Relaxed surfaces of InFe7P8O32 (P1)

Miller indices refer to the conventional cell with roughly a = 8.7 Å, b = 9.3 Å, c = 9.4 Å, alpha = 90.0°, beta = 90.0°, gamma = 90.0°. A slab's termination, or an adsorbate's site, needn't be the most stable one. Unless it was free, the lattice is the bulk crystal's, which may come from another functional.

A (001) slab (14 Fe, 2 In, 64 O and 16 P atoms, net moment 10 μB), relaxed in r2SCAN+U with the first 48 atoms held:
96
Lattice="8.7087 0 0 0.0151 9.3183 0 0 0 31.4822" pbc="T T F"
O 4.474 1.46 11.911
O 8.473 6.131 11.89
Fe 0.526 2.67 11.996
Fe 3.699 7.329 12.022
O 1.967 1.491 12.057
O 2.277 6.121 12.066
O 7.721 1.768 12.653
P 3.255 1.071 12.769
P 0.97 5.726 12.758
O 5.194 6.457 12.75
O 0.951 4.208 12.978
O 3.253 8.871 12.988
O 5.325 4.211 13.849
O 7.585 8.853 13.781
P 7.624 1.052 14.011
O 3.393 1.779 14.125
P 5.327 5.725 14.094
O 0.838 6.443 14.109
O 0.176 1.415 14.814
O 6.363 1.49 14.764
Fe 4.911 2.661 14.815
O 6.631 6.123 14.791
Fe 8.043 7.344 14.79
O 4.122 6.11 14.972
O 8.467 7.949 16.51
O 4.469 3.164 16.555
In 0.52 2.002 16.725
O 1.961 3.419 16.685
Fe 3.729 6.653 16.713
O 2.255 7.786 16.705
O 7.531 2.892 17.41
P 3.283 3.631 17.423
O 5.202 7.576 17.419
P 0.972 8.199 17.429
O 3.436 5.123 17.742
O 1.031 0.365 17.804
O 5.264 0.479 18.544
O 7.487 5.121 18.536
O 3.308 2.831 18.736
O 0.804 7.383 18.717
P 7.479 3.606 18.765
P 5.296 8.284 18.777
Fe 4.805 2.004 19.517
O 6.207 3.229 19.527
Fe 7.972 6.649 19.489
O 6.598 7.905 19.486
O 0.02 3.187 19.578
O 4.082 7.867 19.631
O 2.437 7.98 7.582
O 0.209 9.223 7.553
O 1.875 3.308 7.735
O 5.434 7.631 8.133
O 4.324 2.667 8.167
O 7.428 2.827 8.161
O 3.512 5.065 8.242
In 0.552 1.869 8.283
Fe 3.71 6.847 8.283
P 1.302 8.597 8.437
P 3.161 3.581 8.528
O 1.802 0.45 9.299
O 7.524 5.101 9.25
O 0.813 7.429 9.325
O 5.37 0.494 9.442
P 7.369 3.596 9.483
P 5.495 8.328 9.508
Fe 4.652 2.163 10.102
O 3.018 3.35 10.054
Fe 8.063 6.635 10.15
O 8.674 3.057 10.221
O 4.174 7.667 10.164
O 6.152 3.322 10.341
O 6.703 7.899 10.325
O 2.038 1.701 21.221
O 2.075 6.351 21.231
O 4.529 1.507 21.314
O 8.283 6.189 21.291
Fe 0.412 2.678 21.449
Fe 3.685 7.346 21.481
O 7.183 2.014 21.798
O 5.636 6.679 21.811
P 3.163 1.165 22.086
P 0.928 5.821 22.069
O 0.97 4.312 22.212
O 3.115 8.978 22.25
O 5.31 4.35 22.838
O 7.513 9.008 22.838
Fe 5.311 2.514 22.95
Fe 7.498 7.173 22.943
P 7.613 1.199 23.084
P 5.205 5.858 23.094
O 0.325 1.666 23.283
O 3.787 6.331 23.301
O 3.495 1.916 23.381
O 0.597 6.554 23.373
O 6.528 1.62 24.103
O 6.294 6.271 24.111

A (10-2) slab (21 Fe, 3 In, 96 O and 24 P atoms, net moment 15 μB), relaxed in r2SCAN+U with the first 52 atoms held:
144
Lattice="9.3184 0 0 0.0316 19.6887 0 0 0 27.1534" pbc="T T F"
O 6.458 12.046 11.301
O 7.381 2.178 11.36
O 2.918 19.509 11.573
O 1.78 9.754 11.721
O 7.87 5.497 12.11
O 6.131 15.346 12.1
O 0.363 1.955 12.276
O 4.223 11.612 12.352
O 2.833 4.398 12.535
O 1.799 14.309 12.503
P 8.198 1.714 12.573
Fe 2.009 6.088 12.558
P 5.742 11.522 12.554
Fe 2.683 15.971 12.615
O 6.145 10.048 12.745
O 7.945 0.21 12.805
In 2 0.991 12.982
Fe 2.684 10.775 13.017
O 3.236 7.325 13.213
O 1.514 17.227 13.35
P 8.289 6.16 13.437
O 7.912 7.643 13.431
O 8.891 13.636 13.432
P 5.748 15.991 13.445
O 6.148 17.469 13.45
O 5.125 4.036 13.468
O 0.484 6.032 13.633
O 1.508 12.073 13.648
P 1.09 13.545 13.632
O 3.418 2.239 13.7
P 3.633 3.752 13.678
O 4.234 15.876 13.661
O 7.786 2.5 13.819
O 6.139 12.344 13.783
Fe 6.659 8.856 14.081
Fe 7.371 18.71 14.119
O 3.198 9.569 14.364
Fe 6.656 3.803 14.512
P 3.615 8.083 14.487
Fe 7.349 13.572 14.495
O 1.443 19.471 14.502
O 7.58 5.433 14.588
O 6.479 15.236 14.564
P 1.079 17.981 14.611
O 5.13 7.978 14.691
O 8.88 17.826 14.789
O 3.168 4.385 15.005
O 1.481 14.211 14.965
O 6.441 0.024 15.433
O 7.395 9.844 15.491
O 2.9 7.486 15.705
O 1.794 17.42 15.852
O 4.261 3.994 8.219
O 0.34 14.016 8.289
O 2.072 6.596 8.398
O 2.608 16.37 8.443
O 4.802 7.924 8.496
O 9.178 17.753 8.466
O 6.345 2.623 8.683
O 7.68 12.448 8.65
O 7.327 14.891 8.98
P 5.534 3.862 9.089
O 6.451 5.078 9.087
P 8.364 13.764 9.074
O 2.952 19.188 9.082
O 1.697 9.352 9.239
Fe 1.638 17.856 9.215
Fe 3.03 8.035 9.298
O 7.824 0.009 9.374
O 9.08 6.258 9.413
O 6.184 9.855 9.363
P 1.247 5.978 9.515
O 4.924 16.339 9.488
P 3.489 15.878 9.584
Fe 3.116 3.545 9.722
O 1.496 4.479 9.7
P 5.493 8.546 9.736
P 8.528 18.375 9.73
O 3.412 14.361 9.806
Fe 6.575 1.255 9.936
Fe 7.4 11.135 9.948
In 1.548 13.585 9.998
O 2.728 1.777 10.074
P 3.385 0.39 10.239
O 4.909 0.472 10.247
O 1.991 11.641 10.16
Fe 7.456 6.043 10.327
Fe 6.547 15.894 10.327
O 6.548 7.644 10.403
P 1.28 10.301 10.368
O 9.075 10.422 10.407
O 7.502 17.474 10.426
O 4.886 3.679 10.5
O 8.851 13.658 10.561
O 0.454 18.537 10.635
O 4.275 8.711 10.675
O 1.838 6.715 10.785
O 2.793 16.565 10.831
O 6.432 3.219 16.289
O 7.615 13.06 16.278
O 8.909 1.312 16.42
O 5.003 11.424 16.428
O 4.496 16.139 16.593
O 0.253 6.45 16.705
O 4.387 19.25 16.741
O 1.938 2.197 16.762
Fe 2.789 3.841 16.785
O 0.161 9.592 16.824
Fe 1.852 13.712 16.778
P 5.912 19.355 16.82
P 7.956 9.553 16.892
O 2.582 12.018 16.871
In 1.886 8.579 17.097
Fe 2.724 18.461 17.133
O 7.891 15.37 17.249
O 6.144 5.494 17.319
O 6.578 18.043 17.268
P 0.808 1.353 17.377
O 7.389 8.201 17.359
P 3.808 11.254 17.403
Fe 6.25 16.248 17.409
P 5.893 4.002 17.549
Fe 7.765 6.418 17.457
P 8.109 13.88 17.524
O 3.4 9.807 17.63
O 4.411 3.733 17.72
O 1.431 19.668 17.699
O 6.277 0.726 17.849
Fe 7.688 1.959 17.824
O 0.261 13.603 17.761
O 7.482 10.583 17.915
Fe 6.194 11.925 17.898
O 2.936 14.673 17.938
O 1.696 4.773 17.96
P 3.833 15.902 17.989
P 0.863 6.038 18.1
O 3.017 17.129 18.42
O 0.138 1.951 18.641
O 1.713 7.199 18.614
O 7.198 13.38 18.642
O 6.757 3.431 18.666
O 4.441 11.822 18.704
O 8.885 5.816 18.914
O 5.089 15.727 18.874

A (10-1) slab (14 Fe, 2 In, 64 O and 16 P atoms, net moment 10 μB), relaxed in r2SCAN+U with the first 37 atoms held:
96
Lattice="9.3184 0 0 0.0175 12.7124 0 0 0 28.1531" pbc="T T F"
P 5.731 2.445 11.844
O 7.395 8.68 11.781
O 4.217 2.266 12.01
Fe 7.349 12.529 12.051
O 1.497 3.645 12.155
O 6.131 3.842 12.329
O 7.959 6.348 12.508
O 0.377 8.171 12.575
O 1.464 0.268 12.703
O 6.462 1.367 12.656
P 8.212 7.847 12.777
In 2.014 7.03 12.929
Fe 7.353 4.798 13.365
P 1.061 3.948 13.593
O 2.847 10.397 13.614
O 7.884 11.575 13.569
O 8.862 3.744 13.711
O 1.426 5.393 13.974
O 3.432 7.976 14.014
O 7.8 8.185 14.211
Fe 2.023 11.988 14.185
O 5.139 9.752 14.379
P 3.647 9.415 14.485
O 1.777 3.015 14.584
O 6.455 5.319 14.933
P 8.303 11.77 15.04
O 3.232 0.232 15.206
O 0.498 11.586 15.184
Fe 6.67 9.192 15.29
O 7.909 0.462 15.516
O 6.141 2.96 15.649
O 4.22 4.567 15.786
P 5.738 4.416 15.947
O 3.182 9.583 15.945
O 7.595 10.709 15.892
Fe 2.681 3.559 16.142
P 3.611 0.535 16.657
O 2.726 4.638 7.806
O 8.044 4.65 8.061
O 5.114 3.96 8.201
P 3.672 3.785 8.676
O 3.041 7.584 8.85
O 4.686 11.343 8.941
O 6.988 12.537 8.864
O 3.282 2.364 9.014
O 7.873 7.092 8.978
Fe 6.718 3.625 9.103
P 8.292 5.636 9.227
Fe 2.227 5.877 9.209
O 6.787 10.019 9.241
P 6.189 11.442 9.406
O 0.449 5.658 9.664
Fe 6.882 8.339 9.993
O 3.423 4.497 10.093
O 5.181 7.548 10.185
P 3.701 7.884 10.207
O 7.384 4.986 10.303
O 6.17 2.326 10.368
O 1.329 1.463 10.539
Fe 3.785 11.114 10.533
O 2.059 11.774 10.623
O 3.472 9.287 10.76
Fe 2.69 2.737 10.952
O 5.881 11.615 11.013
O 2.927 6.863 11.114
O 8.96 12.437 11.091
P 1.097 0.129 11.215
O 8.81 6.203 16.433
Fe 6.668 1.403 16.532
O 5.132 0.388 16.8
O 6.2 8.158 16.762
O 3.172 1.967 17.013
O 1.426 4.595 17.053
O 1.714 7.049 17.291
O 6.203 4.808 17.359
P 0.698 5.905 17.371
Fe 2.664 8.628 17.524
O 2.995 12.256 17.628
Fe 7.521 6.067 17.902
O 7.506 1.505 18.226
P 5.783 8.376 18.245
O 8.717 11.894 18.2
O 4.278 8.216 18.385
O 1.538 9.824 18.462
O 9.254 5.771 18.717
O 6.175 9.792 18.7
In 1.511 12.068 18.94
O 6.568 7.299 18.999
P 8.271 0.479 19.053
Fe 7.641 10.684 19.406
O 0.305 1.015 19.527
P 1.159 9.523 20.031
O 8.901 9.506 20.01
O 7.398 12.487 20.101
O 1.788 8.3 20.514
O 1.559 10.912 20.628
